Relaxed surfaces of Na2Li2AgCl5 (Immm)

Miller indices refer to the conventional cell with roughly a = 3.8 Å, b = 5.5 Å, c = 19.5 Å. A slab's termination, or an adsorbate's site, needn't be the most stable one. Unless it was free, the lattice is the bulk crystal's, which may come from another functional.

A (105) slab (4 Ag, 20 Cl, 8 Li and 8 Na atoms), relaxed in r2SCAN:
40
Lattice="5.4455 0 0 -2.7228 13.5015 0 0 0 23.142" pbc="T T F"
Cl 2.723 8.038 7.337
Cl 0 10.884 7.341
Na 0 8.078 7.376
Na 2.723 0.153 7.542
Cl 0 5.305 7.464
Cl 0 0.186 7.623
Cl 2.723 2.894 7.653
Ag 2.723 10.835 7.655
Li 0 2.846 7.83
Li 2.723 5.337 7.772
Ag 2.723 8.251 10.08
Li 0 0.196 10.24
Cl 0 2.719 10.214
Li 2.723 2.735 10.158
Cl 2.723 5.42 10.213
Na 0 5.48 10.214
Cl 0 8.244 10.154
Na 0 11 10.153
Cl 2.723 0.237 10.309
Cl 2.723 11.068 10.348
Cl 0 0.076 12.833
Cl 2.723 2.746 12.794
Li 2.723 0.117 12.902
Na 0 8.334 12.928
Cl 2.723 8.395 12.929
Cl 0 11.096 12.928
Na 0 2.814 12.989
Cl 0 5.57 12.988
Li 2.723 11.079 12.984
Ag 2.723 5.563 13.062
Li 0 10.969 15.312
Li 2.723 8.478 15.37
Cl 2.723 0.127 15.519
Ag 2.723 2.979 15.487
Cl 2.723 10.92 15.489
Na 0 0.16 15.6
Cl 0 8.51 15.678
Cl 0 2.93 15.801
Na 0 5.736 15.766
Cl 2.723 5.777 15.805

A (010) slab (4 Ag, 20 Cl, 8 Li and 8 Na atoms), relaxed in r2SCAN:
40
Lattice="3.7743 0 0 0 19.314 0 0 0 22.9883" pbc="T T F"
Cl 1.887 9.657 7.207
Na 0 7.604 7.348
Na 0 11.71 7.348
Cl 1.887 1.986 7.425
Cl 1.887 5.57 7.432
Cl 1.887 13.744 7.432
Cl 1.887 17.328 7.425
Ag 0 0 7.582
Li 0 3.826 7.707
Li 0 15.488 7.707
Ag 1.887 9.657 9.923
Li 1.887 5.726 9.997
Cl 0 7.546 10.046
Cl 0 11.768 10.046
Li 1.887 13.588 9.997
Na 1.887 1.98 10.198
Cl 0 3.989 10.153
Cl 0 15.325 10.153
Na 1.887 17.334 10.198
Cl 0 0 10.339
Cl 1.887 9.657 12.649
Cl 1.887 5.668 12.835
Na 0 7.677 12.79
Na 0 11.637 12.79
Cl 1.887 13.646 12.835
Cl 1.887 2.111 12.942
Cl 1.887 17.203 12.942
Li 0 3.931 12.991
Li 0 15.383 12.991
Ag 0 0 13.066
Li 1.887 5.831 15.281
Li 1.887 13.483 15.281
Ag 1.887 9.657 15.407
Na 1.887 2.053 15.64
Cl 0 4.087 15.556
Cl 0 7.671 15.563
Cl 0 11.643 15.563
Cl 0 15.227 15.556
Na 1.887 17.261 15.64
Cl 0 0 15.781

A (011) slab (6 Ag, 30 Cl, 12 Li and 12 Na atoms), relaxed in r2SCAN with the first 28 atoms held:
60
Lattice="7.5486 0 0 1.8871 10.0335 0 0 0 30.5436" pbc="T T F"
Ag 3.774 1.478 12.084
Ag 7.549 1.478 12.084
Cl 3.774 9.499 12.651
Cl 7.549 9.499 12.651
Li 1.887 7.714 13.154
Li 5.661 7.714 13.154
Cl 3.774 6.087 13.613
Cl 7.549 6.087 13.613
Na 1.887 4.156 14.158
Na 5.661 4.156 14.158
Cl 3.774 2.217 14.704
Cl 7.549 2.217 14.704
Na 1.887 0.277 15.251
Na 5.661 0.277 15.251
Cl 1.887 8.38 15.795
Cl 5.661 8.38 15.795
Li 3.774 6.752 16.254
Li 7.549 6.752 16.254
Cl 1.887 4.968 16.757
Cl 5.661 4.968 16.757
Ag 3.774 2.955 17.325
Ag 7.549 2.955 17.325
Cl 1.887 0.943 17.892
Cl 5.661 0.943 17.892
Li 1.887 9.192 18.395
Li 5.661 9.192 18.395
Cl 3.774 7.564 18.854
Cl 7.549 7.564 18.854
Cl 7.552 7.645 7.464
Li 1.577 6.141 8.311
Li 5.973 6.145 8.312
Cl 3.775 4.822 8.386
Cl 7.545 4.415 8.585
Na 5.607 2.638 8.961
Na 1.951 2.669 8.97
Cl 3.759 0.771 9.436
Cl 7.571 0.785 9.468
Na 7.56 8.896 9.859
Na 3.767 8.935 10.04
Cl 1.899 6.961 10.59
Cl 5.649 6.969 10.588
Li 3.776 5.294 11.02
Li 7.547 5.202 11.139
Cl 1.913 3.53 11.543
Cl 5.634 3.527 11.536
Na 1.882 5.608 19.434
Na 5.665 5.609 19.462
Cl 3.78 3.678 19.937
Cl 7.536 3.674 19.938
Na 5.613 1.754 20.456
Na 1.922 1.821 20.708
Cl 9.424 9.981 20.894
Cl 5.669 9.736 21.022
Li 3.621 8.347 21.166
Li 7.701 8.321 21.178
Cl 1.903 6.782 21.962
Cl 5.688 6.109 22.273
Ag 3.67 4.701 22.608
Ag 7.703 4.678 22.584
Cl 1.922 3.087 23.256

A (103) slab (8 Ag, 40 Cl, 16 Li and 16 Na atoms), relaxed in r2SCAN with the first 28 atoms held:
80
Lattice="5.4455 0 0 0 22.3883 0 0 0 27.844" pbc="T T F"
Cl 0 3.908 11.889
Li 2.723 3.973 11.927
Cl 2.723 15.102 11.889
Li 0 15.167 11.927
Li 0 1.494 12.661
Cl 2.723 1.56 12.7
Li 2.723 12.689 12.661
Cl 0 12.754 12.7
Na 0 10.069 13.313
Na 2.723 21.263 13.313
Cl 2.723 10.135 13.352
Cl 0 21.329 13.352
Cl 0 7.376 13.922
Ag 2.723 7.376 13.922
Ag 0 18.571 13.922
Cl 2.723 18.571 13.922
Cl 2.723 4.618 14.492
Na 0 4.684 14.531
Cl 0 15.812 14.492
Na 2.723 15.878 14.531
Cl 0 1.999 15.145
Cl 2.723 13.193 15.145
Li 2.723 2.064 15.183
Li 0 13.259 15.183
Li 2.723 10.78 15.917
Li 0 21.974 15.917
Cl 0 10.845 15.956
Cl 2.723 22.039 15.956
Cl 2.723 22.135 7.343
Cl 0 19.254 7.874
Na 2.723 19.503 7.919
Ag 0 21.849 7.873
Na 0 8.243 7.98
Cl 2.723 8.192 7.958
Cl 0 5.701 8.66
Cl 2.723 16.876 8.66
Li 2.723 5.889 8.924
Li 0 16.991 8.926
Cl 0 14.652 9.436
Cl 2.723 3.513 9.465
Li 0 3.495 9.561
Li 2.723 14.617 9.569
Na 2.723 0.836 9.868
Cl 0 0.938 10.034
Cl 2.723 12.088 10.033
Na 0 12.055 10.075
Ag 2.723 9.357 10.445
Cl 0 9.344 10.523
Ag 0 20.471 10.6
Cl 2.723 20.483 10.614
Na 0 6.622 11.259
Cl 2.723 6.578 11.299
Cl 0 17.744 11.272
Na 2.723 17.789 11.254
Cl 0 19.369 16.545
Na 0 8.159 16.59
Cl 2.723 8.203 16.572
Na 2.723 19.325 16.585
Cl 0 5.464 17.23
Ag 2.723 5.477 17.244
Cl 2.723 16.603 17.321
Ag 0 16.59 17.399
Cl 2.723 2.621 17.81
Cl 0 13.859 17.811
Na 2.723 13.892 17.769
Na 0 2.723 17.976
Li 2.723 0.064 18.283
Li 0 11.33 18.275
Cl 0 0.046 18.379
Cl 2.723 11.295 18.408
Li 2.723 8.956 18.918
Li 0 20.059 18.92
Cl 0 9.071 19.184
Cl 2.723 20.246 19.184
Na 0 6.444 19.925
Na 2.723 17.704 19.864
Cl 0 17.756 19.886
Ag 2.723 4.098 19.971
Cl 2.723 6.693 19.97
Cl 0 3.812 20.501
